Relaxed crystal structures

Tl3TaS4 (P-43m), relaxed in r2SCAN:
{"group": "P-43m", "cell": {"a": 6.598}, "sites": [["Tl", "3c", 0, 0.5, 0.5], ["Ta", "1a", 0, 0, 0], ["S", "4e", 0.1995, 0.1995, 0.1995]]}

Tl3TaS4 (P-43m), relaxed in r2SCAN:
{"group": "P-43m", "cell": {"a": 7.698}, "sites": [["Tl", "3d", 0.5, 0, 0], ["Ta", "1a", 0, 0, 0], ["S", "4e", 0.1706, 0.1706, 0.1706]]}

Tl3TaSe4 (P-43m), relaxed in r2SCAN:
{"group": "P-43m", "cell": {"a": 7.892}, "sites": [["Tl", "3d", 0.5, 0, 0], ["Ta", "1a", 0, 0, 0], ["Se", "4e", 0.1755, 0.1755, 0.1755]]}

Tl3TaS4 (P-43n), no spin, relaxed in r2SCAN:
{"group": "P-43n", "cell": {"a": 8.093}, "sites": [["Tl", "6d", 0.25, 0, 0.5], ["Ta", "2a", 0, 0, 0], ["S", "8e", 0.1626, 0.1626, 0.1626]]}

Tl3VS4 (P-43m), no spin, relaxed in r2SCAN:
{"group": "P-43m", "cell": {"a": 7.508}, "sites": [["Tl", "3d", 0.5, 0, 0], ["V", "1a", 0, 0, 0], ["S", "4e", 0.1655, 0.1655, 0.1655]]}
